Relaxed structures: amorphous SiO2/HfO2 with an oxide layer of 75% Po and 25% Sr

Each slab has the added oxide between SiO2 below and HfO2 above. Learned potentials melted, quenched and relaxed it. DFT then relaxed only its middle, for up to 12 steps.

A slab (Hf24O110Po6Si24Sr2), relaxed in r2SCAN:
166
Lattice="10.5 0 0 0 10.5 0 0 0 29" pbc="T T F"
O 2.104 0.169 5.116
O 1.002 2.716 5.053
O 2.278 7.878 5.075
O 9.487 4.816 5.17
O 1.642 5.239 5.182
O 3.65 2.209 5.318
O 10.461 9.365 5.377
Si 0.465 4.179 5.595
Si 2.14 1.703 5.668
Si 1.547 9.244 5.657
O 7.857 9.764 5.724
O 6.905 5.936 5.818
O 4.192 6.049 5.76
Si 2.596 6.413 5.78
O 9.032 7.354 5.761
O 5.622 3.816 5.917
Si 8.516 5.862 6.031
O 6.033 1.217 6.09
Si 9.152 8.893 6.189
Si 4.952 2.414 6.266
Si 5.515 5.344 6.433
Si 6.982 0.121 6.792
O 0.287 3.91 7.185
O 2.01 1.713 7.304
O 2.138 6.531 7.335
O 1.738 9.137 7.26
O 8.753 5.523 7.595
O 6.092 9.52 7.622
O 8.085 0.843 7.775
O 4.447 2.524 7.816
O 9.304 9.105 7.824
O 5.449 5.414 8.069
O 3.814 0.083 8.184
Si 2.284 7.912 8.157
Si 3.244 1.565 8.346
Si 9.769 4.477 8.285
O 3.886 8.082 8.406
Si 4.805 9.402 8.593
O 8.812 3.204 8.745
Si 8.842 10.324 8.8
Si 5.692 5.287 9.636
O 1.743 8.091 9.646
O 9.949 0.606 9.688
O 10.364 4.886 9.706
O 2.768 1.906 9.833
O 6.752 1.698 9.904
O 7.822 9.782 9.94
Si 7.819 2.984 10.004
O 6.904 4.33 10.041
O 5.291 9.787 10.105
O 4.37 4.586 10.222
O 5.947 6.773 10.279
Si 6.597 0.188 10.529
O 2.047 5.533 10.742
O 10.298 7.146 10.867
Si 0.437 5.635 10.98
Si 1.024 8.181 11.076
Si 10.316 0.525 11.277
Si 2.464 1.901 11.427
Si 3.325 4.805 11.413
O 0.747 9.703 11.41
O 8.517 2.897 11.454
O 0.837 1.73 11.661
O 2.884 3.363 12.003
O 6.573 0.322 12.123
O 3.259 0.692 12.142
Po 5.812 7.306 12.241
O 9.186 0.275 12.395
O 1.758 7.629 12.439
O 0.287 5.342 12.582
O 4.074 5.652 12.586
O 6.943 5.881 12.917
O 7.406 8.662 12.884
Po 6.878 3.319 13.004
Si 7.788 10.404 13.237
Si 0.989 6.561 13.494
Po 2.419 10.376 13.908
O 7.507 1.449 14.038
O 10.304 7.48 14.147
O 8.294 3.975 14.342
O 2.247 1.808 14.39
O 5.377 3.728 14.401
O 2.077 6.016 14.491
Po 9.734 2.511 14.671
Hf 3.936 5.207 14.744
O 8.455 9.713 14.749
Po 8.397 7.626 14.804
O 4.126 9.899 14.851
O 0.571 3.61 15.633
O 4.901 6.501 15.729
O 1.753 10.34 16.118
Hf 2.361 2.548 16.262
O 3.349 4.205 16.325
O 8.962 2.114 16.475
Sr 6.454 2.945 16.465
O 9.017 7.595 16.703
Hf 3.509 9.99 16.849
O 4.068 1.525 17.06
Sr 9.797 9.99 17.247
O 3.416 8.183 17.583
O 1.122 2.018 17.694
O 8.626 4.817 17.8
Hf 4.81 6.564 17.805
O 6.086 8.072 17.832
O 5.899 4.84 17.934
O 0.64 8.05 17.982
O 6.477 1.311 18.207
Hf 9.827 3.167 18.18
O 0.674 4.791 18.164
Hf 9.86 6.432 18.276
O 3.035 0.077 18.914
O 9.712 1.231 18.971
O 3.216 6.039 19.055
Hf 4.682 1.46 19.195
O 8.288 9.685 19.228
Po 2.025 8.171 19.444
O 3.024 2.774 19.475
Hf 7.138 4.865 19.472
O 8.309 6.69 19.52
Hf 1.36 1.248 19.574
O 8.264 3.129 19.575
Hf 6.924 8.327 19.578
Hf 7.761 1.102 19.706
Hf 2.036 4.575 19.651
O 5.777 6.514 20.025
O 5.702 2.941 20.124
O 0.51 3.101 20.117
O 0.672 6.495 20.064
O 0.747 9.881 20.077
O 5.739 10.171 20.089
O 1.758 1.261 21.725
O 7.005 1.257 21.713
O 1.761 4.759 21.732
O 7.008 4.764 21.715
O 1.758 8.254 21.725
O 7.007 8.256 21.72
O 4.479 1.25 21.913
O 9.734 1.26 21.915
O 4.484 4.753 21.922
O 9.735 4.756 21.919
O 4.482 8.25 21.919
O 9.733 8.258 21.913
Hf 0.352 3.008 22.213
Hf 5.595 3.002 22.197
Hf 0.352 6.507 22.21
Hf 5.601 6.503 22.207
Hf 0.35 10.007 22.204
Hf 5.596 10.002 22.202
Hf 3.014 1.249 23.31
Hf 8.261 1.257 23.299
Hf 3.017 4.75 23.315
Hf 8.262 4.756 23.302
Hf 3.014 8.249 23.31
Hf 8.265 8.257 23.302
O 1.722 3.002 23.688
O 4.166 2.997 23.732
O 6.97 3.009 23.664
O 9.41 3.006 23.734
O 1.722 6.509 23.687
O 4.166 6.499 23.737
O 6.972 6.508 23.681
O 9.411 6.509 23.728
O 1.722 10.006 23.676
O 4.165 9.999 23.735
O 6.97 10.013 23.671
O 9.411 10.007 23.727

A slab (Hf24O110Po6Si24Sr2), relaxed in r2SCAN:
166
Lattice="10.5 0 0 0 10.5 0 0 0 30" pbc="T T F"
O 3.56 4.599 5.425
O 1.228 3.155 5.627
O 6.222 5.467 5.679
O 5.62 2.829 5.751
O 1.014 5.761 5.777
O 0.452 0.403 6.022
O 6.392 0.08 6.136
Si 5.069 4.354 6.071
Si 2.032 4.522 6.076
O 8.871 6.285 6.092
O 6.923 8.059 6.2
O 0.21 8.219 6.282
Si 7.275 6.494 6.434
Si 0.953 1.858 6.588
Si 10.4 6.647 6.579
Si 6.131 1.59 6.703
Si 7.186 9.444 7.014
Si 10.399 9.663 6.955
O 8.786 9.761 7.125
O 2.431 1.623 7.198
O 7.603 1.926 7.262
O 10.278 2.245 7.642
O 4.848 4.446 7.678
O 2.263 4.556 7.688
O 5.017 1.381 7.856
O 8.531 4.134 8.018
O 7.056 6.276 8.025
Si 8.781 2.547 8.15
O 0.083 6.417 8.189
Si 3.51 1.493 8.39
O 0.661 9.747 8.4
O 6.623 9.384 8.55
Si 3.548 4.322 8.647
Si 7.683 5.137 8.956
O 3.064 0.186 9.199
O 3.448 2.837 9.294
Si 1.772 9.764 9.598
O 8.375 2.235 9.681
Si 10.16 6.551 9.739
O 6.548 4.538 9.907
O 3.63 5.342 9.867
O 8.738 5.837 9.971
O 2.399 8.347 10.052
Si 6.361 9.134 10.123
O 10.052 8.078 10.228
O 4.954 8.384 10.23
O 8.726 10.419 10.256
O 6.368 0.149 10.743
O 0.724 5.74 10.657
Si 7.701 1.208 10.787
O 0.842 10.285 10.847
Si 9.89 9.553 10.903
O 7.318 8.227 11.13
Si 3.626 8.325 11.176
O 6.413 2.366 11.32
Si 6.426 3.963 11.404
Si 3.697 5.323 11.485
O 0.051 3.279 11.707
Si 0.843 4.717 11.896
O 3.598 6.859 11.939
O 5.037 4.555 12
O 2.439 4.472 12.104
O 3.553 9.505 12.208
O 8.514 1.424 12.258
O 7.688 4.363 12.389
O 9.409 9.229 12.453
Sr 4.752 0.945 12.587
Si 7.889 8.568 12.605
Po 9.094 3.113 13.136
O 0.088 5.232 13.236
O 6.833 9.57 13.319
O 8.257 7.314 13.584
Po 10.236 7.255 14.127
O 4.226 2.507 14.497
O 6.426 1.25 14.687
Si 6.686 10.158 14.843
O 2.313 0.591 15.34
Po 2.377 2.534 15.306
O 9.649 6.069 15.619
O 0.227 8.683 15.615
O 9.449 1.502 15.744
O 5.492 9.424 15.653
O 7.974 9.741 15.728
O 2.074 5.04 16.036
Hf 5.564 2.462 16.143
O 5.314 4.573 16.269
O 7.578 3.366 16.358
Sr 3.123 9.142 16.544
O 10.381 3.567 16.642
Hf 9.889 10.206 16.578
Si 9.004 2.661 16.809
O 7.046 7.194 16.826
O 3.539 2.861 16.978
Po 0.366 5.437 17.189
Hf 6.911 5.362 17.294
Hf 6.688 9.039 17.408
O 5.959 0.892 17.453
Hf 3.597 5.054 17.457
O 2.695 6.935 17.699
O 0.96 0.098 17.766
O 8.73 9.65 18.114
O 8.703 5.029 18.227
O 4.884 8.549 18.17
O 8.877 2.024 18.283
O 5.402 5.601 18.642
O 2.113 4.706 18.798
O 5.535 3.058 19.13
O 8.84 7.322 19.244
Hf 5.889 1.183 19.456
Hf 1.537 0.229 19.612
O 2.419 1.982 19.649
O 2.835 9.14 19.575
O 6.665 9.443 19.554
Po 1.951 7.259 19.781
O 0.433 8.969 20.002
Hf 4.823 8.759 20.133
Hf 8.923 5.537 20.226
Po 8.881 9.059 20.155
Hf 9.017 2.402 20.253
O 10.391 3.865 20.272
O 4.428 0.278 20.401
Hf 5.67 4.624 20.431
Hf 1.988 3.626 20.504
O 7.65 3.877 20.48
O 3.857 6.971 20.709
O 0.043 1.064 20.755
O 7.42 1.181 20.757
O 3.783 4.284 20.947
O 0.199 6.313 20.884
O 7.072 6.253 20.857
O 1.987 2.581 22.434
O 5.49 2.585 22.431
O 8.981 2.587 22.435
O 2.003 7.83 22.427
O 5.496 7.834 22.427
O 8.989 7.835 22.433
O 1.992 0.055 22.623
O 5.496 0.058 22.622
O 8.994 0.057 22.625
O 1.995 5.303 22.626
O 5.495 5.306 22.629
O 8.995 5.309 22.636
Hf 0.243 1.171 22.916
Hf 3.744 1.172 22.911
Hf 7.243 1.177 22.914
Hf 0.248 6.418 22.916
Hf 3.747 6.421 22.913
Hf 7.244 6.425 22.919
Hf 1.993 3.835 24.019
Hf 5.492 3.835 24.019
Hf 8.991 3.836 24.023
Hf 1.998 9.083 24.012
Hf 5.496 9.086 24.011
Hf 8.995 9.088 24.016
O 0.237 2.539 24.389
O 3.742 2.541 24.386
O 7.236 2.543 24.392
O 0.247 4.981 24.449
O 3.741 4.984 24.444
O 7.242 4.986 24.448
O 0.252 7.789 24.383
O 3.751 7.792 24.384
O 7.241 7.794 24.391
O 0.245 10.23 24.442
O 3.744 10.234 24.436
O 7.247 10.237 24.439

A slab (Hf24O110Po6Si24Sr2), relaxed in r2SCAN:
166
Lattice="10.5 0 0 0 10.5 0 0 0 30" pbc="T T F"
O 8.038 7.598 5.458
O 1.297 8.131 5.544
O 9.515 9.741 5.481
O 1.598 0.231 5.708
O 1.614 5.299 5.661
O 8.597 4.931 5.844
O 6.602 9.758 5.937
O 2.584 2.646 5.958
Si 0.568 9.525 6.041
Si 8.099 9.102 6.088
O 4.185 0.449 6.419
Si 8.619 6.443 6.422
Si 1.216 6.733 6.384
Si 2.69 1.112 6.541
O 0.085 3.268 6.456
Si 1.607 3.85 6.466
O 10.165 6.702 6.824
Si 9.147 3.828 6.919
O 7.977 2.748 7.085
Si 5.559 10.349 7.077
O 2.138 6.81 7.719
O 8.351 9.051 7.7
O 0.426 9.484 7.668
O 6.371 1.012 7.824
O 7.773 6.522 7.795
O 2.039 4.202 7.984
O 2.243 1.185 8.11
O 9.152 0.88 8.285
Si 7.746 1.691 8.281
O 5.19 9.317 8.309
O 9.245 4.48 8.428
Si 9.56 9.828 8.455
Si 2.451 5.575 8.732
Si 8.066 5.465 8.975
O 4.051 5.562 8.978
O 6.657 4.666 9.055
Si 2.687 0.571 9.529
O 2.867 9.425 9.579
Si 4.507 9.625 9.73
O 7.572 2.238 9.801
O 4.301 0.776 9.871
Si 5.266 5.008 9.9
O 9.815 9.398 9.974
O 1.722 5.794 10.144
O 8.437 6.219 10.303
O 1.772 1.148 10.725
O 4.78 3.74 10.787
O 5.491 6.209 10.984
O 5.271 8.958 10.963
O 7.715 0.025 11.197
Si 7.551 1.658 11.303
Si 9.037 9.604 11.35
Si 1.454 6.226 11.687
Si 8.859 6.494 11.839
O 10.373 6.023 11.932
O 1.802 7.811 11.92
O 8.552 8.159 11.891
O 6.175 1.955 12.068
O 8.864 2.18 12.135
Si 4.893 2.952 12.199
Si 2.231 1.181 12.289
Po 5.775 7.566 12.385
O 3.508 2.14 12.492
O 9.952 10.319 12.49
O 2.302 5.336 12.715
O 7.761 5.88 12.82
O 2.585 10.202 12.852
Si 9.847 1.362 13.142
O 0.941 1.798 13.122
Si 2.511 8.577 13.164
O 4.035 7.953 13.324
O 5.111 3.917 13.481
O 9.685 7.307 14.214
O 1.728 8.445 14.546
Po 8.481 9.02 14.507
O 9.334 1.235 14.647
Po 2.082 4.456 14.677
O 0.2 4.965 14.935
O 7.03 2.857 14.986
Si 5.781 3.86 15.009
O 7.172 7.597 14.988
Po 8.37 5.744 15.161
O 6.188 5.35 15.512
Sr 1.258 0.242 15.692
O 10.034 9.134 15.785
O 2.211 2.348 15.857
O 2.405 6.062 15.927
Hf 0.634 7.274 15.913
O 4.535 3.597 16.042
O 7.846 9.942 16.287
O 5.801 1.067 16.374
Hf 7.971 1.704 16.389
O 9.399 6.63 16.724
O 3.649 9.629 16.799
O 8.597 3.441 17.112
Po 3.607 2.161 17.271
O 9.812 0.923 17.382
Po 5.824 9.859 17.408
Sr 4.475 5.729 17.523
O 0.842 8.612 17.6
Hf 9.386 9.454 17.802
O 2.88 3.795 18.225
O 1.862 0.733 18.374
O 7.299 0.667 18.369
Hf 2.645 9.311 18.484
O 2.818 7.277 18.703
O 7.889 8.583 18.773
O 6.572 3.831 18.876
O 4.616 0.039 18.995
Hf 8.68 4.068 18.971
O 0.307 3.641 19.099
Hf 0.184 1.602 19.29
O 8.503 5.948 19.462
O 5.343 7.284 19.505
O 9.749 10.272 19.754
O 8.804 2.227 20.005
O 4.021 5.025 20.11
Hf 2.172 3.878 20.183
Hf 7.201 7.286 20.195
Hf 7.852 0.405 20.281
O 3.859 2.383 20.427
Hf 5.554 3.779 20.477
Hf 3.489 6.999 20.487
O 3.115 9.204 20.542
Hf 4.325 0.531 20.879
O 1.321 2.091 20.913
O 1.737 5.688 20.931
O 6.266 1.743 20.952
O 6.667 9.291 20.99
O 6.484 5.486 21.059
O 2.783 0.336 22.569
O 8.033 0.335 22.573
O 2.78 3.835 22.571
O 8.033 3.835 22.575
O 2.783 7.335 22.568
O 8.035 7.334 22.573
O 0.254 0.335 22.762
O 5.505 0.335 22.765
O 0.253 3.836 22.766
O 5.503 3.833 22.765
O 0.254 7.336 22.765
O 5.507 7.334 22.764
Hf 1.37 9.085 23.05
Hf 1.369 2.087 23.052
Hf 6.62 2.085 23.058
Hf 1.368 5.587 23.052
Hf 6.62 5.583 23.056
Hf 6.621 9.085 23.055
Hf 4.033 0.333 24.155
Hf 9.286 0.334 24.156
Hf 4.032 3.833 24.156
Hf 9.283 3.834 24.159
Hf 4.033 7.334 24.152
Hf 9.284 7.335 24.158
O 2.738 2.087 24.527
O 7.989 2.087 24.532
O 2.737 5.59 24.526
O 7.987 5.586 24.531
O 2.739 9.088 24.525
O 7.989 9.088 24.53
O 5.18 2.084 24.582
O 10.431 2.083 24.579
O 5.178 5.583 24.578
O 10.43 5.585 24.58
O 5.18 9.083 24.578
O 10.431 9.085 24.578

A slab (Hf24O110Po6Si24Sr2), relaxed in r2SCAN:
166
Lattice="10.5 0 0 0 10.5 0 0 0 30" pbc="T T F"
O 3.55 8.438 5.422
O 6.117 7.909 5.484
O 0.806 8.001 5.616
O 8.722 7.001 5.654
O 2.307 5.9 5.863
Si 2.321 7.546 6.044
O 5.354 0.035 6.081
O 6.654 5.325 6.124
Si 4.986 8.916 6.109
Si 7.18 6.887 6.214
O 6.625 2.439 6.486
Si 10.06 7.42 6.52
O 7.717 10.283 6.95
Si 6.469 0.862 7.006
O 0.992 3.598 7.057
Si 6.401 3.985 7.067
Si 1.484 5.181 7.112
O 0.138 6.085 7.281
O 4.889 4.062 7.636
O 9.618 8.591 7.572
O 7.299 7.582 7.7
O 2.421 7.739 7.659
O 4.834 8.659 7.715
Si 8.091 9.01 7.937
O 7.447 4.266 8.266
O 2.571 5.163 8.337
Si 1.266 2.675 8.392
O 0.709 1.144 8.504
Si 3.432 8.661 8.509
O 2.777 10.134 8.502
O 6.251 1.048 8.631
O 2.889 2.609 8.583
Si 3.678 4.028 8.703
O 7.592 9.456 9.421
Si 1.635 0.176 9.479
O 0.726 3.505 9.642
Si 6.557 0.114 9.936
Si 7.819 4.385 9.851
O 3.13 8.005 10.004
O 8.723 3.08 10.121
O 4.073 4.366 10.226
O 0.919 9.396 10.199
O 8.71 5.692 10.339
O 5.016 10.253 10.41
O 2.519 0.958 10.607
Si 10.175 3.138 10.784
O 6.538 4.177 10.809
O 0.678 6.81 10.818
Si 1.696 8.081 10.824
Si 4.01 0.749 11.226
O 7.243 0.798 11.221
Si 5.081 3.766 11.347
O 10.414 1.699 11.429
O 4.732 2.178 11.445
Si 9.909 5.953 11.478
O 10.363 4.376 11.816
O 2.2 8.303 12.398
O 3.655 0.052 12.652
Si 7.352 0.279 12.776
O 4.826 4.4 12.815
O 6.887 9.23 12.776
Si 10.332 1.035 12.903
O 9.536 6.487 12.924
O 0.942 10.39 12.899
O 5.114 7.338 13.026
O 8.93 0.324 13.179
Si 2.361 9.726 13.209
Po 3.641 5.952 13.466
O 6.511 1.123 13.814
Si 6.201 8.228 13.86
O 0.248 2.146 13.986
O 7.879 3.378 14.32
O 2.362 4.258 14.294
Po 9.663 4.169 14.489
Po 2.567 2.312 14.569
O 7.327 7.318 14.561
O 2.52 9.845 14.802
Po 9.428 7.479 15.108
O 5.51 9.062 15.074
O 4.176 6.134 15.34
O 4.428 1.804 15.454
Hf 6.609 2.254 15.48
O 8.925 5.671 15.759
O 0.999 6.997 15.907
Hf 4.106 9.916 16.108
O 9.81 3.301 16.265
O 1.748 2.097 16.442
O 6.014 3.969 16.532
Po 6.243 5.969 16.67
O 7.438 1.315 16.907
O 8.914 8.178 16.992
O 3.196 8.48 16.977
Hf 2.68 6.482 17.054
Si 0.299 2.449 17.2
Sr 0.761 9.276 17.217
O 2.828 4.475 17.273
O 10.142 0.992 17.482
O 4.167 0.475 17.776
Po 4.05 3.064 17.922
O 4.725 6.375 17.886
O 7.395 6.029 18.472
O 0.25 3.355 18.556
Hf 8.546 0.864 18.766
O 7.179 9.784 18.826
O 1.916 6.587 18.852
Hf 8.34 7.948 18.967
O 7.832 2.791 19.123
O 2.652 2.248 19.15
O 1.732 9.828 19.19
O 9.625 9.428 19.382
Hf 8.793 4.607 19.495
Hf 3.467 0.165 19.601
O 5.076 3.857 19.559
O 9.67 6.544 19.55
O 4.567 9.003 20.024
O 10.178 1.316 20.228
Sr 5.15 6.318 20.346
O 5.108 1.133 20.423
Hf 1.12 2.814 20.422
Hf 0.979 6.195 20.528
Hf 6.389 2.729 20.593
Hf 6.253 9.819 20.613
Hf 0.542 9.971 20.747
O 10.251 4.398 20.77
O 7.292 8.044 20.834
O 7.553 0.975 20.938
O 7.409 4.539 20.961
O 2.238 4.582 20.972
O 2.086 0.946 21.098
O 1.34 8.067 21.157
O 3.879 2.803 22.631
O 9.128 2.8 22.63
O 3.88 6.292 22.63
O 9.129 6.297 22.629
O 3.882 9.792 22.625
O 9.135 9.794 22.629
O 1.349 2.795 22.82
O 6.6 2.797 22.824
O 1.35 6.294 22.821
O 6.601 6.295 22.826
O 1.355 9.796 22.828
O 6.605 9.794 22.818
Hf 2.466 1.047 23.11
Hf 7.718 1.047 23.106
Hf 2.47 4.546 23.112
Hf 7.718 4.546 23.112
Hf 2.47 8.044 23.108
Hf 7.721 8.044 23.111
Hf 5.131 2.795 24.216
Hf 10.38 2.796 24.215
Hf 5.132 6.293 24.218
Hf 10.383 6.295 24.215
Hf 5.134 9.793 24.209
Hf 10.382 9.794 24.217
O 1.026 1.047 24.639
O 3.835 1.048 24.581
O 6.276 1.042 24.631
O 9.083 1.049 24.582
O 1.03 4.543 24.638
O 6.28 4.542 24.642
O 3.836 4.553 24.59
O 9.087 4.553 24.587
O 1.031 8.043 24.637
O 3.839 8.046 24.58
O 6.281 8.047 24.638
O 9.089 8.047 24.587

A slab (Hf24O110Po6Si24Sr2), relaxed in r2SCAN:
166
Lattice="10.5 0 0 0 10.5 0 0 0 29" pbc="T T F"
O 10.174 3.996 5.05
O 0.719 6.55 5.118
O 10.313 9.225 5.211
O 9.475 1.37 5.441
O 7.575 3.194 5.352
O 2.319 4.42 5.429
O 6.128 1.006 5.528
O 4.923 3.544 5.703
Si 0.816 5 5.682
Si 9.132 2.937 5.759
Si 0.765 8.012 5.822
O 2.261 8.677 5.882
Si 6.217 2.586 6.029
O 4.152 6.164 5.971
Si 10.264 0.127 6.095
O 5.412 8.695 6.105
Si 3.755 4.588 6.201
O 3.888 0.28 6.282
O 1.303 0.606 6.311
Si 5.433 10.312 6.422
Si 2.505 10.096 6.684
Si 4.936 7.294 6.847
O 0.504 5.069 7.28
O 6.242 6.45 7.294
O 9.269 3.171 7.363
O 0.287 7.834 7.366
O 9.679 10.195 7.558
O 6.409 2.52 7.654
O 8.171 8.088 7.716
O 3.454 4.271 7.765
O 6.099 10.469 7.905
Si 9.75 4.507 8.148
Si 9.619 8.668 8.116
O 4.032 7.667 8.151
O 8.523 5.543 8.274
Si 7.463 6.754 8.287
O 2.544 9.824 8.276
Si 6.594 1.3 8.716
O 1.727 2.828 9.199
Si 2.914 3.953 9.242
Si 3.213 8.648 9.161
O 8.084 1.064 9.305
O 9.995 4.042 9.652
O 9.898 8.451 9.697
O 6.989 6.985 9.813
O 2.364 5.309 9.937
O 5.775 1.79 10.01
O 2.006 8.036 10.044
O 4.282 9.185 10.238
Si 0.519 2.965 10.274
O 3.893 3.375 10.371
O 6.18 4.564 10.42
O 10.334 1.559 10.6
Si 8.754 1.153 10.791
Si 5.418 3.168 10.795
Si 0.562 7.943 10.76
Si 6.32 6.067 11.028
O 0.337 6.353 11.095
O 4.88 6.812 11.286
Si 1.578 5.344 11.357
O 1.044 3.787 11.609
Si 4.741 8.41 11.594
O 8.606 10.328 11.633
O 8.081 2.342 11.666
O 6.218 9.033 11.992
Po 8.227 8.356 12.104
O 0.278 8.693 12.132
O 7.271 6.271 12.298
O 5.666 2.918 12.372
O 2.374 5.78 12.68
O 3.829 8.863 12.845
Si 7.098 2.412 12.969
O 6.796 0.983 13.723
Sr 1.399 10.16 13.685
O 3.758 0.847 13.881
O 0.267 1.788 13.948
O 4.6 5.006 13.957
O 7.835 3.316 14.081
Si 3.04 5.353 14.134
O 8.01 8.709 14.059
Po 5.294 10.061 14.106
Po 0.127 3.691 14.212
O 2.171 3.998 14.578
O 2.833 6.513 15.242
Po 6.286 5.034 15.258
O 9.989 9.967 15.725
Sr 8.236 1.572 15.84
O 5.619 6.903 15.848
Po 3.394 1.732 15.893
O 5.354 3.37 16.036
O 2.104 0.108 16.061
O 5.025 0.404 16.052
O 10.171 3.473 16.12
Po 8.644 8.493 16.058
O 7.301 9.737 16.72
Hf 3.923 6.972 16.873
O 7.002 4.849 17.38
Hf 0.634 0.141 17.531
O 1.645 2.011 17.674
O 2.16 7.942 17.669
O 4.245 5.243 17.837
O 4.557 8.745 17.849
O 9.635 1.529 17.867
O 4.23 1.733 17.942
O 6.828 1.771 17.916
O 1.6 5.22 17.954
O 9.626 5.401 17.987
O 9.892 8.691 17.969
Hf 5.584 10.492 18.111
Hf 5.656 3.508 18.177
Hf 0.313 3.58 18.16
Hf 0.53 6.893 18.469
O 7.289 7.23 18.921
O 1.845 10.364 19.134
Hf 8.077 5.418 19.24
Hf 8.282 1.686 19.442
Hf 3.152 8.623 19.44
Hf 2.838 1.737 19.461
Hf 2.998 5.195 19.511
Hf 8.408 8.767 19.533
O 7.068 10.288 19.454
O 7.059 3.632 19.627
O 1.764 3.446 19.719
O 9.582 3.37 19.781
O 4.311 3.473 19.852
O 4.252 6.944 19.915
O 4.33 10.471 19.85
O 9.548 0.025 19.964
O 1.758 6.946 19.967
O 9.583 6.994 19.98
O 3.159 1.729 21.562
O 8.41 1.731 21.567
O 3.151 5.215 21.565
O 8.401 5.215 21.567
O 3.158 8.719 21.564
O 8.41 8.718 21.565
O 0.434 1.72 21.757
O 5.684 1.724 21.759
O 0.427 5.217 21.761
O 5.677 5.223 21.766
O 0.434 8.715 21.753
O 5.68 8.72 21.761
Hf 9.815 6.966 22.049
Hf 4.569 10.473 22.049
Hf 9.82 10.467 22.047
Hf 4.563 3.471 22.052
Hf 9.81 3.467 22.053
Hf 4.564 6.97 22.052
Hf 1.901 1.72 23.145
Hf 7.152 1.723 23.149
Hf 1.896 5.215 23.149
Hf 1.9 8.716 23.145
Hf 7.15 8.72 23.147
Hf 7.147 5.22 23.152
O 3.187 3.469 23.523
O 8.437 3.471 23.528
O 3.188 6.968 23.52
O 8.44 6.968 23.518
O 3.192 10.472 23.513
O 8.443 10.472 23.514
O 0.746 3.467 23.579
O 5.996 3.471 23.581
O 0.749 6.968 23.577
O 5.999 6.975 23.582
O 0.753 10.466 23.572
O 6.003 10.471 23.575
